Relaxed structures from a DFT study of an S vacancy near the interface of amorphous HfO2 on monolayer WS2

They can include metastable forms and reference structures, such as a clean host or a free molecule. Learned potentials proposed many of the starting structures, and made any amorphous part.

A periodic cell (H8Hf46O96S31W16, charge -3, net moment 1 μB), relaxed in r2SCAN+rVV10:
197
Lattice="12.6808 0 0 0 10.9819 0 0 0 19.6542" pbc="T T T"
S 4.403 1.465 1.397
S 7.645 1.453 1.386
S 2.826 9.694 1.438
S 1.236 1.462 1.48
S 2.851 4.192 1.507
S 6.006 4.208 1.46
S 9.196 4.214 1.532
S 12.371 4.203 1.521
S 1.265 6.949 1.492
S 4.411 6.966 1.498
S 7.594 6.974 1.475
S 10.79 6.959 1.48
S 9.191 9.742 1.505
S 12.363 9.725 1.485
S 5.994 9.781 1.502
S 10.787 1.492 1.552
W 2.849 0.547 2.964
W 6.046 0.734 2.978
W 4.466 3.215 3.018
W 7.565 3.225 3.019
W 6.015 6.04 3.037
W 1.274 8.79 3.037
W 4.388 8.817 3.026
W 7.574 8.814 3.026
W 10.789 8.791 3.037
W 9.156 0.589 3.069
W 12.374 0.552 3.081
W 1.284 3.268 3.075
W 10.783 3.322 3.103
W 2.859 6.027 3.059
W 12.368 6.048 3.066
W 9.191 6.085 3.051
S 5.965 9.842 4.547
S 1.345 1.437 4.613
S 2.927 4.143 4.62
S 5.998 4.17 4.605
S 9.131 4.224 4.605
S 12.392 4.226 4.642
S 1.293 6.958 4.622
S 4.445 6.977 4.593
S 7.576 6.99 4.595
S 10.77 6.971 4.614
S 9.163 9.691 4.564
S 12.377 9.681 4.598
S 2.869 9.768 4.599
S 7.539 1.498 4.682
S 10.749 1.469 4.664
H 8.953 10.12 6.653
H 11.453 7.434 6.759
H 8.951 3.37 7.137
O 2.52 2.047 7.289
O 11.926 10.68 7.335
O 12.04 2.579 7.424
H 6.303 5.43 7.351
O 12.19 7.505 7.388
O 9.17 10.716 7.385
Hf 10.704 1.192 7.488
O 6.698 6.283 7.59
O 1.59 4.745 7.653
O 3.657 6.589 7.67
O 5.338 3.846 7.831
O 8.916 2.826 7.947
O 4.314 9.761 7.861
O 1.917 9.749 8.017
Hf 3.109 0.498 8.334
O 5.177 1.068 8.292
Hf 3.599 4.694 8.265
Hf 1.047 2.836 8.371
O 11.023 4.973 8.384
Hf 12.661 9.274 8.426
O 7.567 8.938 8.517
Hf 0.11 5.81 8.577
Hf 6.604 2.569 8.663
Hf 3.265 8.189 8.666
Hf 5.989 10.181 8.863
O 1.316 7.475 9.114
O 7.504 0.647 9.271
O 1.062 1.093 9.332
Hf 7.203 7.002 9.286
O 10.425 0.734 9.425
O 9.12 6.411 9.449
Hf 9.109 10.037 9.409
O 10.72 8.831 9.453
O 2.998 3.186 9.621
O 7.472 4.401 9.597
Hf 9.606 4.377 9.622
O 5.304 8.05 9.61
O 0.615 4.242 9.95
O 3.705 5.543 10.17
O 3.188 0.166 10.348
O 0.461 9.676 10.393
O 5.965 2.514 10.543
O 12.184 6.526 10.466
O 11.125 3.178 10.605
O 3.072 8.275 10.804
O 5.805 10.539 10.804
O 8.448 8.511 10.884
O 8.561 2.63 11.025
Hf 10.216 7.334 10.967
O 6.513 6.205 11.139
Hf 1.186 0.502 11.216
Hf 0.888 7.903 11.208
Hf 10.313 1.543 11.316
Hf 4.628 6.938 11.328
O 8.881 10.902 11.336
O 10.254 5.319 11.409
Hf 7.111 1.042 11.45
Hf 2.932 4 11.453
Hf 6.851 4.137 11.583
Hf 12.197 4.662 11.654
Hf 4.052 10.158 11.88
O 1.513 5.452 11.991
O 1.803 2.288 12.119
O 12.05 0.745 12.205
O 11.648 8.238 12.16
O 4.882 4.241 12.29
O 5.258 8.579 12.511
O 2.095 10.23 12.525
Hf 8.267 9.27 12.791
O 9.295 7.37 13.021
O 4.57 0.588 13.088
O 6.869 2.412 13.069
O 8.212 4.649 13.058
O 1.528 7.88 13.07
O 3.766 6.539 13.166
O 7.155 10.858 13.221
O 9.816 1.681 13.309
O 12.323 3.575 13.389
O 9.966 9.81 13.542
O 2.79 4.025 13.701
O 12.207 6.145 13.686
Hf 1.804 6.068 14.025
Hf 11.07 7.926 14.101
Hf 11.192 0.352 14.153
Hf 1.342 2.59 14.166
O 6.041 5.935 14.194
Hf 8.543 2.987 14.326
Hf 8.074 6.263 14.418
Hf 5.048 7.732 14.364
O 7.206 8.289 14.421
Hf 1.631 9.441 14.421
Hf 5.924 0.866 14.503
Hf 4.653 4.46 14.47
O 12.27 9.578 14.566
O 1.732 0.537 14.687
O 3.583 9.087 14.873
O 4.796 2.488 15.14
Hf 11.581 4.768 15.203
O 10.015 6.148 15.164
O 12.454 1.756 15.356
O 0.959 4.561 15.353
O 1.377 7.527 15.414
O 10.206 3.255 15.474
O 7.824 4.512 15.527
O 3.457 5.824 15.496
O 7.544 1.765 15.592
O 5.726 10.271 15.719
O 10.207 0.521 15.82
O 9.953 8.68 15.893
O 2.273 2.594 16.125
O 12.004 6.54 16.444
O 5.263 7.76 16.372
O 7.881 6.897 16.494
O 5.314 4.498 16.587
Hf 1.304 0.718 16.737
Hf 7.109 8.848 16.661
O 1.666 9.668 16.668
Hf 3.938 9.509 16.892
Hf 11.235 2.076 17.061
Hf 4.246 2.47 17.117
O 8.113 10.501 17.125
O 11.84 4.08 17.176
Hf 10.189 7.097 17.151
O 3.365 0.528 17.295
Hf 1.244 3.985 17.328
Hf 0.85 7.728 17.291
O 12.097 0.109 17.401
Hf 7.237 5.04 17.366
Hf 10.278 10.171 17.384
Hf 3.837 5.995 17.48
Hf 7.745 1.504 17.594
O 3.079 7.909 17.804
O 5.803 1.608 17.914
O 1.646 5.925 17.86
O 11.612 8.461 17.949
O 0.553 2.206 18.011
O 3.268 4.013 18.042
O 7.919 3.401 18.102
O 9.78 1.216 18.203
O 5.686 9.314 18.17
O 9.176 5.655 18.259
O 8.947 8.502 18.264
O 5.703 6.04 18.51
H 9.518 4.957 18.834
H 5.862 9.833 18.974
H 8.826 8.378 19.215
H 5.828 6.582 19.301

A periodic cell (H8Hf46O96S31W16, charge -2), relaxed in r2SCAN+rVV10:
197
Lattice="12.6808 0 0 0 10.9819 0 0 0 19.6542" pbc="T T T"
S 4.493 1.411 1.392
S 7.707 1.417 1.415
S 1.314 1.426 1.494
S 10.863 1.436 1.538
S 6.019 4.129 1.505
S 2.91 4.172 1.52
S 9.259 4.161 1.505
S 12.414 4.185 1.503
S 1.347 6.931 1.517
S 4.472 6.933 1.541
S 7.649 6.896 1.488
S 10.846 6.912 1.494
S 2.923 9.718 1.505
S 6.092 9.651 1.479
S 9.274 9.675 1.504
S 12.456 9.683 1.504
W 6.103 0.555 2.929
W 2.932 0.666 3.034
W 7.653 3.207 3.019
W 7.658 8.738 3.037
W 10.866 8.748 3.043
W 9.239 0.525 3.051
W 12.441 0.515 3.092
W 4.38 3.114 3.055
W 1.307 3.265 3.074
W 10.838 3.275 3.088
W 2.915 5.991 3.094
W 6.065 5.978 3.059
W 9.238 6.001 3.054
W 12.435 6.012 3.071
W 1.354 8.768 3.065
W 4.514 8.792 3.061
S 7.578 1.421 4.602
S 1.368 1.461 4.649
S 6.015 4.07 4.582
S 9.203 4.165 4.614
S 12.419 4.198 4.646
S 1.349 6.932 4.647
S 4.513 6.939 4.625
S 7.645 6.913 4.614
S 10.821 6.919 4.605
S 9.248 9.641 4.569
S 12.45 9.647 4.616
S 2.957 9.785 4.602
S 6.077 9.767 4.586
S 10.805 1.425 4.65
S 2.919 4.1 4.666
H 8.962 10.117 6.664
H 11.375 7.438 6.827
H 8.953 3.393 7.147
O 2.499 2.057 7.286
O 11.899 10.675 7.316
O 12.029 2.584 7.406
H 6.275 5.431 7.389
O 12.16 7.512 7.39
O 9.14 10.746 7.376
Hf 10.694 1.196 7.511
O 6.68 6.292 7.583
O 1.573 4.755 7.651
O 3.634 6.602 7.663
O 5.317 3.864 7.822
O 8.902 2.825 7.938
O 4.297 9.773 7.855
O 1.898 9.762 8.005
Hf 3.091 0.508 8.335
O 5.16 1.08 8.282
Hf 3.579 4.708 8.276
Hf 1.028 2.847 8.374
O 11.004 4.98 8.38
Hf 12.644 9.283 8.427
O 7.55 8.951 8.508
Hf 0.092 5.818 8.583
Hf 6.581 2.583 8.664
Hf 3.247 8.2 8.663
Hf 5.971 10.193 8.861
O 1.295 7.491 9.106
O 7.486 0.662 9.268
O 1.036 1.101 9.327
Hf 7.185 7.016 9.283
O 10.422 0.734 9.433
O 9.102 6.421 9.447
O 10.698 8.84 9.445
Hf 9.089 10.047 9.411
O 2.977 3.194 9.62
O 7.455 4.41 9.589
Hf 9.588 4.388 9.627
O 5.285 8.063 9.606
O 0.594 4.253 9.947
O 3.685 5.554 10.172
O 3.164 0.176 10.345
O 0.439 9.689 10.39
O 5.943 2.529 10.538
O 12.168 6.537 10.468
O 11.11 3.187 10.604
O 3.052 8.285 10.801
O 5.783 10.554 10.799
O 8.429 8.525 10.877
O 8.546 2.644 11.022
Hf 10.197 7.344 10.964
O 6.494 6.217 11.133
Hf 1.163 0.514 11.216
Hf 0.87 7.917 11.206
Hf 10.298 1.555 11.322
Hf 4.609 6.95 11.329
O 8.865 10.915 11.332
Hf 7.093 1.056 11.443
O 10.236 5.329 11.407
Hf 2.916 4.006 11.457
Hf 6.831 4.151 11.578
Hf 12.18 4.671 11.657
Hf 4.03 10.17 11.876
O 1.497 5.455 11.992
O 1.781 2.3 12.118
O 12.031 0.754 12.212
O 11.627 8.252 12.157
O 4.866 4.258 12.292
O 5.24 8.592 12.51
O 2.072 10.239 12.52
Hf 8.249 9.285 12.785
O 9.274 7.383 13.017
O 4.54 0.61 13.077
O 6.85 2.429 13.059
O 8.191 4.669 13.054
O 1.506 7.888 13.068
O 3.75 6.553 13.171
O 7.133 10.872 13.207
O 9.798 1.694 13.31
O 12.301 3.583 13.392
O 9.944 9.825 13.542
O 2.774 4.032 13.702
O 12.187 6.155 13.684
Hf 1.785 6.077 14.023
Hf 11.05 7.938 14.093
Hf 11.17 0.363 14.157
Hf 1.324 2.599 14.165
O 6.021 5.953 14.204
Hf 8.529 3.01 14.311
Hf 8.055 6.278 14.417
Hf 5.031 7.751 14.363
O 7.19 8.308 14.421
Hf 1.605 9.452 14.415
Hf 5.899 0.883 14.482
Hf 4.636 4.474 14.469
O 12.247 9.588 14.57
O 1.713 0.546 14.688
O 3.557 9.093 14.866
O 4.782 2.503 15.144
Hf 11.562 4.779 15.202
O 9.996 6.164 15.161
O 12.437 1.763 15.362
O 0.94 4.568 15.352
O 1.357 7.536 15.412
O 10.185 3.267 15.478
O 7.807 4.525 15.527
O 3.436 5.831 15.501
O 7.525 1.782 15.569
O 5.707 10.281 15.685
O 10.181 0.535 15.827
O 9.928 8.7 15.896
O 2.261 2.601 16.127
O 11.985 6.549 16.445
O 5.245 7.783 16.384
O 7.858 6.916 16.494
O 5.295 4.508 16.598
Hf 7.087 8.873 16.635
Hf 1.284 0.726 16.738
O 1.643 9.676 16.667
Hf 3.905 9.515 16.877
Hf 11.219 2.088 17.062
Hf 4.234 2.472 17.116
Hf 10.168 7.111 17.144
O 11.825 4.088 17.18
O 8.081 10.518 17.153
O 3.348 0.536 17.3
Hf 1.228 3.991 17.324
Hf 0.829 7.734 17.285
O 12.074 0.122 17.412
Hf 7.213 5.061 17.361
Hf 10.257 10.182 17.385
Hf 3.814 6 17.479
Hf 7.742 1.538 17.553
O 3.061 7.917 17.81
O 5.798 1.588 17.913
O 1.629 5.93 17.867
O 0.541 2.215 18.021
O 11.594 8.47 17.953
O 7.872 3.425 18.128
O 3.252 4.012 18.053
O 9.756 1.246 18.208
O 5.655 9.395 18.154
O 9.164 5.662 18.252
O 8.931 8.51 18.264
O 5.68 6.054 18.522
H 5.85 10.164 18.707
H 9.521 4.929 18.77
H 8.806 8.382 19.212
H 5.818 6.657 19.264

A periodic cell (H8Hf46O96S31W16, charge -1, net moment 1 μB), relaxed in r2SCAN+rVV10:
197
Lattice="12.6808 0 0 0 10.9819 0 0 0 19.6542" pbc="T T T"
S 4.496 1.382 1.417
S 1.326 1.387 1.489
S 7.689 1.389 1.452
S 10.864 1.399 1.541
S 2.946 4.125 1.538
S 6.05 4.122 1.505
S 9.279 4.131 1.513
S 12.448 4.138 1.518
S 1.362 6.881 1.525
S 7.658 6.88 1.506
S 10.86 6.874 1.5
S 2.932 9.649 1.495
S 6.09 9.641 1.509
S 9.272 9.646 1.523
S 12.459 9.637 1.503
S 4.488 6.901 1.557
W 6.085 0.55 2.992
W 2.934 0.551 3.013
W 7.664 3.207 3.039
W 9.246 0.494 3.07
W 12.451 0.472 3.088
W 4.5 3.107 3.055
W 1.35 3.206 3.084
W 10.859 3.234 3.093
W 2.936 5.955 3.107
W 6.081 5.957 3.081
W 9.252 5.971 3.061
W 12.452 5.97 3.079
W 1.36 8.723 3.071
W 7.663 8.719 3.063
W 10.872 8.71 3.052
W 4.509 8.756 3.083
S 1.389 1.39 4.636
S 7.604 1.414 4.624
S 10.828 1.389 4.65
S 6.064 4.062 4.615
S 9.237 4.141 4.625
S 12.452 4.149 4.647
S 4.522 6.904 4.649
S 7.666 6.888 4.63
S 10.838 6.88 4.611
S 9.264 9.61 4.589
S 12.457 9.609 4.62
S 2.952 9.724 4.619
S 6.075 9.729 4.616
S 2.971 4.056 4.653
S 1.359 6.889 4.656
H 8.977 10.115 6.684
H 11.292 7.441 6.923
H 8.973 3.405 7.158
O 2.483 2.05 7.262
O 11.885 10.669 7.3
O 12.034 2.584 7.375
H 6.271 5.431 7.421
O 12.134 7.516 7.392
O 9.128 10.774 7.373
Hf 10.697 1.2 7.538
O 1.574 4.763 7.634
O 6.68 6.3 7.574
O 3.627 6.616 7.65
O 5.312 3.877 7.807
O 4.293 9.784 7.844
O 8.91 2.823 7.937
O 1.892 9.771 7.993
Hf 3.084 0.517 8.332
O 5.154 1.091 8.273
Hf 3.576 4.724 8.279
Hf 1.025 2.853 8.362
O 10.998 4.985 8.369
Hf 12.638 9.289 8.428
O 7.546 8.965 8.499
Hf 0.089 5.822 8.583
Hf 6.574 2.592 8.665
Hf 3.243 8.212 8.659
Hf 5.964 10.204 8.86
O 1.288 7.502 9.092
O 7.481 0.675 9.266
O 1.025 1.11 9.319
Hf 7.182 7.031 9.279
O 10.434 0.731 9.447
O 9.097 6.43 9.441
O 10.689 8.847 9.437
Hf 9.082 10.056 9.417
O 2.97 3.2 9.605
O 7.451 4.415 9.58
Hf 9.585 4.398 9.626
O 5.28 8.076 9.6
O 0.588 4.26 9.934
O 3.682 5.562 10.168
O 3.155 0.182 10.339
O 0.433 9.696 10.386
O 5.933 2.541 10.535
O 12.165 6.544 10.463
O 11.106 3.194 10.598
O 3.046 8.29 10.796
O 5.776 10.566 10.796
O 8.422 8.535 10.871
O 8.541 2.657 11.022
Hf 10.193 7.352 10.961
O 6.488 6.228 11.124
Hf 1.155 0.523 11.211
Hf 0.866 7.925 11.201
Hf 10.293 1.568 11.33
Hf 4.604 6.96 11.328
O 8.859 10.927 11.332
Hf 7.086 1.068 11.441
O 10.233 5.337 11.403
Hf 2.913 4.009 11.452
Hf 6.827 4.164 11.573
Hf 12.177 4.678 11.654
Hf 4.023 10.181 11.873
O 1.495 5.458 11.984
O 1.775 2.309 12.111
O 12.027 0.763 12.216
O 11.622 8.261 12.152
O 4.862 4.273 12.288
O 5.233 8.602 12.507
O 2.064 10.248 12.515
Hf 8.245 9.297 12.781
O 9.267 7.395 13.012
O 4.53 0.625 13.069
O 6.843 2.442 13.055
O 8.183 4.685 13.051
O 1.499 7.895 13.062
O 3.747 6.563 13.172
O 7.125 10.883 13.202
O 9.794 1.704 13.314
O 12.295 3.588 13.388
O 9.94 9.835 13.542
O 2.771 4.038 13.696
O 12.182 6.161 13.677
Hf 1.781 6.084 14.017
Hf 11.046 7.947 14.086
Hf 11.166 0.37 14.159
Hf 1.32 2.606 14.16
O 6.016 5.966 14.211
Hf 8.526 3.026 14.302
Hf 8.05 6.292 14.415
Hf 5.028 7.765 14.36
O 7.186 8.322 14.42
Hf 1.6 9.46 14.408
Hf 5.89 0.896 14.471
Hf 4.631 4.484 14.463
O 12.242 9.595 14.573
O 1.709 0.554 14.687
O 3.552 9.104 14.862
O 4.78 2.516 15.145
Hf 11.557 4.789 15.196
O 9.991 6.177 15.157
O 0.935 4.574 15.345
O 12.434 1.771 15.364
O 1.359 7.542 15.407
O 10.178 3.279 15.48
O 7.806 4.537 15.529
O 3.428 5.832 15.501
O 7.519 1.797 15.556
O 5.704 10.295 15.678
O 10.173 0.548 15.83
O 9.919 8.716 15.898
O 2.261 2.609 16.125
O 11.98 6.56 16.436
O 5.241 7.8 16.389
O 7.851 6.935 16.497
O 5.289 4.517 16.609
Hf 7.08 8.894 16.623
Hf 1.279 0.734 16.736
O 1.639 9.684 16.667
Hf 3.895 9.522 16.872
Hf 11.216 2.101 17.06
Hf 4.231 2.478 17.114
Hf 10.163 7.121 17.136
O 11.822 4.1 17.18
O 8.074 10.533 17.171
O 3.342 0.545 17.308
Hf 1.225 3.999 17.316
Hf 0.823 7.742 17.276
O 12.067 0.134 17.421
Hf 7.202 5.077 17.354
Hf 10.253 10.192 17.381
Hf 7.744 1.561 17.53
Hf 3.806 6.004 17.473
O 3.06 7.925 17.819
O 5.798 1.584 17.917
O 1.624 5.937 17.87
O 0.541 2.226 18.026
O 11.594 8.476 17.955
O 3.248 4.015 18.062
O 9.746 1.276 18.212
O 7.84 3.443 18.152
O 5.647 9.444 18.156
O 9.163 5.669 18.25
O 8.938 8.519 18.272
O 5.672 6.081 18.531
H 5.837 10.289 18.589
H 9.531 4.904 18.71
H 5.826 6.793 19.164
H 8.82 8.378 19.218

A periodic cell (H8Hf46O96S31W16), relaxed in r2SCAN+rVV10:
197
Lattice="12.6808 0 0 0 10.9819 0 0 0 19.6542" pbc="T T T"
S 4.465 1.365 1.418
S 1.323 1.34 1.509
S 7.628 1.342 1.485
S 2.909 4.103 1.523
S 6.032 4.104 1.486
S 9.248 4.093 1.519
S 12.423 4.097 1.526
S 10.832 6.842 1.507
S 1.329 6.855 1.528
S 4.46 6.867 1.545
S 7.636 6.858 1.51
S 2.898 9.629 1.5
S 6.066 9.627 1.517
S 9.242 9.616 1.539
S 12.428 9.605 1.514
S 10.833 1.358 1.552
W 2.956 0.485 3.035
W 5.992 0.493 3.026
W 4.483 3.119 3.027
W 7.622 3.18 3.045
W 12.427 0.433 3.101
W 9.212 0.455 3.088
W 1.339 3.171 3.088
W 10.832 3.195 3.099
W 2.908 5.929 3.103
W 6.054 5.932 3.075
W 9.224 5.937 3.065
W 12.425 5.935 3.083
W 1.331 8.691 3.083
W 4.482 8.718 3.08
W 7.633 8.69 3.078
W 10.844 8.675 3.066
S 1.382 1.347 4.632
S 7.555 1.376 4.622
S 2.953 4.035 4.643
S 6.032 4.047 4.609
S 9.207 4.105 4.628
S 12.432 4.109 4.65
S 10.811 6.84 4.62
S 4.494 6.87 4.649
S 7.638 6.852 4.634
S 9.236 9.575 4.608
S 12.427 9.575 4.636
S 2.936 9.667 4.634
S 6.03 9.674 4.635
S 10.803 1.357 4.657
S 1.331 6.853 4.66
H 9.006 10.115 6.705
H 11.222 7.441 7.029
O 2.48 2.043 7.235
H 9.003 3.416 7.17
O 12.051 2.584 7.344
O 11.884 10.667 7.286
H 6.282 5.437 7.443
O 12.113 7.52 7.391
O 9.132 10.8 7.372
Hf 10.711 1.206 7.566
O 1.588 4.771 7.62
O 6.694 6.311 7.566
O 3.633 6.632 7.637
O 5.321 3.89 7.796
O 4.3 9.797 7.834
O 8.93 2.821 7.936
O 1.897 9.782 7.977
Hf 3.09 0.527 8.33
O 5.161 1.102 8.267
Hf 1.035 2.861 8.35
Hf 3.589 4.74 8.283
O 11.005 4.99 8.361
Hf 12.643 9.294 8.427
O 7.555 8.98 8.492
Hf 0.098 5.827 8.582
Hf 6.58 2.602 8.67
Hf 3.249 8.225 8.654
Hf 5.969 10.214 8.863
O 1.292 7.516 9.076
O 7.489 0.688 9.267
O 1.03 1.121 9.311
Hf 7.192 7.045 9.278
O 9.106 6.44 9.438
O 10.693 8.854 9.429
Hf 9.087 10.066 9.425
O 10.458 0.728 9.463
O 2.976 3.206 9.59
O 7.461 4.421 9.574
Hf 9.595 4.408 9.628
O 5.287 8.09 9.594
O 0.594 4.268 9.921
O 3.692 5.569 10.165
O 3.159 0.189 10.335
O 0.438 9.706 10.379
O 5.937 2.553 10.535
O 12.176 6.552 10.46
O 11.115 3.2 10.595
O 3.05 8.297 10.789
O 5.781 10.579 10.797
O 8.43 8.546 10.868
O 8.549 2.668 11.026
Hf 10.202 7.36 10.96
O 6.496 6.238 11.117
Hf 1.158 0.533 11.207
Hf 0.875 7.936 11.197
Hf 10.301 1.58 11.341
Hf 4.611 6.972 11.325
O 8.866 10.938 11.335
Hf 7.093 1.079 11.443
Hf 2.925 4.01 11.448
O 10.244 5.345 11.4
Hf 6.836 4.176 11.571
Hf 12.189 4.683 11.651
Hf 4.029 10.193 11.873
O 1.508 5.458 11.977
O 1.783 2.317 12.104
O 11.631 8.272 12.149
O 12.036 0.772 12.222
O 4.871 4.284 12.287
O 5.238 8.612 12.504
O 2.068 10.256 12.511
Hf 8.255 9.309 12.781
O 9.276 7.405 13.009
O 4.534 0.64 13.067
O 6.85 2.455 13.055
O 8.191 4.697 13.051
O 1.506 7.901 13.057
O 3.757 6.572 13.171
O 7.131 10.892 13.201
O 9.803 1.712 13.322
O 12.302 3.593 13.386
O 9.95 9.844 13.545
O 2.783 4.043 13.692
O 12.191 6.166 13.668
Hf 1.791 6.089 14.01
Hf 11.058 7.954 14.082
Hf 11.177 0.376 14.163
Hf 1.33 2.612 14.158
O 6.025 5.975 14.215
Hf 8.536 3.038 14.3
Hf 8.059 6.304 14.413
Hf 5.036 7.774 14.357
O 7.194 8.335 14.418
Hf 1.609 9.468 14.404
Hf 5.896 0.909 14.466
Hf 4.641 4.49 14.458
O 12.251 9.601 14.579
O 1.718 0.562 14.688
O 3.564 9.118 14.858
O 4.792 2.528 15.149
Hf 11.567 4.797 15.189
O 9.999 6.187 15.154
O 0.945 4.58 15.34
O 12.446 1.781 15.37
O 1.381 7.549 15.402
O 10.186 3.289 15.484
O 7.817 4.548 15.533
O 3.437 5.834 15.5
O 7.527 1.81 15.553
O 5.716 10.312 15.682
O 10.183 0.559 15.838
O 9.922 8.73 15.903
O 2.275 2.617 16.127
O 11.99 6.578 16.42
O 5.252 7.814 16.388
O 7.859 6.95 16.499
O 5.298 4.525 16.623
Hf 7.092 8.913 16.609
Hf 1.289 0.743 16.737
O 1.65 9.692 16.666
Hf 3.904 9.531 16.868
Hf 11.226 2.114 17.061
Hf 4.242 2.486 17.115
Hf 10.173 7.129 17.129
O 11.833 4.114 17.181
O 8.084 10.546 17.19
O 3.351 0.554 17.317
Hf 1.236 4.009 17.31
Hf 0.833 7.75 17.266
O 12.076 0.146 17.433
Hf 7.206 5.091 17.351
Hf 10.264 10.2 17.38
Hf 7.756 1.579 17.521
Hf 3.815 6.012 17.467
O 3.075 7.936 17.828
O 5.81 1.588 17.931
O 1.633 5.947 17.872
O 0.556 2.24 18.034
O 11.607 8.48 17.958
O 3.26 4.022 18.073
O 9.751 1.302 18.221
O 7.83 3.459 18.171
O 5.66 9.465 18.16
O 9.177 5.678 18.255
O 8.957 8.526 18.28
O 5.682 6.12 18.54
H 5.851 10.342 18.528
H 9.552 4.887 18.659
H 5.846 6.933 19.032
H 8.844 8.357 19.221

A periodic cell (H8Hf46O96S31W16, charge +1, net moment 1 μB), relaxed in r2SCAN+rVV10:
197
Lattice="12.6808 0 0 0 10.9819 0 0 0 19.6542" pbc="T T T"
S 4.49 1.341 1.428
S 1.351 1.317 1.518
S 7.651 1.322 1.491
S 2.936 4.082 1.537
S 6.052 4.085 1.495
S 9.267 4.074 1.524
S 12.45 4.076 1.536
S 7.658 6.837 1.522
S 10.857 6.821 1.518
S 2.923 9.605 1.519
S 6.089 9.6 1.528
S 9.267 9.591 1.55
S 12.455 9.579 1.528
S 10.855 1.336 1.557
S 1.357 6.83 1.551
S 4.485 6.844 1.564
W 2.982 0.466 3.05
W 6.019 0.468 3.034
W 4.505 3.095 3.038
W 7.641 3.16 3.049
W 9.236 0.434 3.09
W 12.448 0.414 3.106
W 1.364 3.145 3.099
W 10.853 3.176 3.1
W 2.933 5.904 3.124
W 6.079 5.911 3.089
W 9.248 5.915 3.071
W 12.443 5.91 3.095
W 1.355 8.665 3.101
W 4.504 8.694 3.097
W 7.657 8.669 3.09
W 10.867 8.655 3.077
S 1.406 1.325 4.637
S 7.582 1.355 4.622
S 6.056 4.023 4.615
S 9.23 4.082 4.63
S 7.664 6.831 4.641
S 10.832 6.817 4.627
S 2.962 9.646 4.644
S 9.262 9.56 4.613
S 12.447 9.56 4.642
S 6.056 9.655 4.643
S 10.825 1.339 4.653
S 2.976 4.004 4.653
S 12.45 4.082 4.654
S 1.35 6.825 4.669
S 4.522 6.845 4.664
H 9.031 10.107 6.725
H 11.154 7.441 7.126
O 2.461 2.037 7.209
H 9.026 3.425 7.181
O 12.048 2.581 7.315
O 11.863 10.659 7.261
H 6.282 5.444 7.447
O 12.08 7.523 7.385
O 9.12 10.82 7.366
O 6.698 6.32 7.548
Hf 10.708 1.209 7.59
O 1.58 4.778 7.602
O 3.622 6.644 7.615
O 5.313 3.9 7.782
O 4.292 9.806 7.823
O 8.94 2.816 7.934
O 1.887 9.79 7.959
Hf 3.081 0.533 8.325
O 5.151 1.109 8.259
Hf 1.026 2.867 8.34
Hf 3.582 4.752 8.278
O 10.996 4.994 8.35
Hf 12.633 9.298 8.423
O 7.548 8.989 8.485
Hf 0.089 5.831 8.579
Hf 3.24 8.233 8.646
Hf 6.569 2.607 8.672
Hf 5.96 10.222 8.861
O 1.279 7.527 9.059
O 7.481 0.697 9.264
O 1.015 1.127 9.3
Hf 7.186 7.054 9.271
O 9.098 6.446 9.434
O 10.681 8.856 9.419
Hf 9.077 10.07 9.432
O 10.468 0.719 9.476
O 2.964 3.208 9.57
O 7.455 4.423 9.564
Hf 9.588 4.414 9.629
O 5.278 8.097 9.583
O 0.583 4.272 9.908
O 3.684 5.573 10.154
O 3.146 0.193 10.326
O 0.427 9.713 10.37
O 5.925 2.561 10.533
O 12.17 6.558 10.455
O 11.109 3.203 10.589
O 3.04 8.299 10.778
O 5.771 10.588 10.792
O 8.421 8.553 10.864
O 8.541 2.675 11.027
Hf 10.194 7.364 10.96
O 6.487 6.244 11.105
Hf 1.145 0.539 11.201
Hf 0.867 7.944 11.192
Hf 4.601 6.979 11.321
O 8.858 10.946 11.335
Hf 7.082 1.087 11.444
Hf 10.293 1.588 11.35
Hf 2.919 4.009 11.441
O 10.238 5.35 11.397
Hf 6.829 4.185 11.568
Hf 12.184 4.687 11.649
Hf 4.019 10.202 11.87
O 1.504 5.456 11.968
O 1.773 2.324 12.095
O 11.623 8.28 12.145
O 12.029 0.777 12.228
O 4.863 4.295 12.28
O 5.227 8.618 12.497
O 2.056 10.263 12.503
Hf 8.249 9.317 12.78
O 9.269 7.413 13.007
O 4.525 0.65 13.061
O 6.84 2.463 13.054
O 8.181 4.706 13.051
O 1.497 7.906 13.051
O 3.75 6.578 13.169
O 7.122 10.898 13.199
O 9.795 1.718 13.327
O 12.294 3.595 13.382
O 9.943 9.851 13.549
O 2.777 4.045 13.684
O 12.184 6.168 13.657
Hf 1.785 6.093 14.002
Hf 11.054 7.959 14.079
Hf 11.17 0.381 14.168
Hf 1.324 2.616 14.154
O 6.016 5.981 14.216
Hf 8.528 3.048 14.3
Hf 8.05 6.311 14.412
Hf 5.028 7.782 14.352
O 7.186 8.345 14.416
Hf 1.604 9.474 14.398
Hf 5.887 0.918 14.462
Hf 4.634 4.494 14.452
O 12.245 9.604 14.584
O 1.711 0.568 14.686
O 3.56 9.13 14.853
O 4.788 2.538 15.152
Hf 11.56 4.803 15.182
O 9.99 6.194 15.152
O 0.937 4.585 15.335
O 12.441 1.787 15.375
O 1.387 7.554 15.396
O 10.179 3.297 15.487
O 7.811 4.557 15.538
O 3.428 5.831 15.499
O 7.518 1.817 15.551
O 5.712 10.326 15.688
O 10.175 0.57 15.846
O 9.91 8.743 15.909
O 2.271 2.624 16.127
O 11.984 6.596 16.401
O 5.246 7.824 16.386
O 7.851 6.961 16.502
O 5.291 4.532 16.634
Hf 7.087 8.928 16.6
Hf 1.284 0.75 16.736
O 1.646 9.699 16.664
Hf 3.897 9.538 16.864
Hf 11.221 2.124 17.062
Hf 4.237 2.493 17.117
Hf 10.166 7.135 17.123
O 11.827 4.128 17.18
O 8.078 10.555 17.209
O 3.345 0.561 17.324
Hf 1.23 4.017 17.304
Hf 7.195 5.104 17.349
Hf 0.828 7.758 17.256
O 12.071 0.154 17.444
Hf 10.259 10.207 17.383
Hf 7.752 1.593 17.516
Hf 3.808 6.018 17.462
O 3.073 7.944 17.834
O 5.807 1.598 17.943
O 1.624 5.955 17.875
O 0.551 2.251 18.04
O 11.604 8.481 17.966
O 3.252 4.029 18.083
O 9.746 1.319 18.234
O 7.819 3.473 18.183
O 5.655 9.473 18.166
O 9.174 5.691 18.269
O 8.956 8.53 18.29
H 5.85 10.362 18.505
H 9.552 4.875 18.616
O 5.674 6.153 18.551
H 5.833 7.025 18.934
H 8.842 8.319 19.221
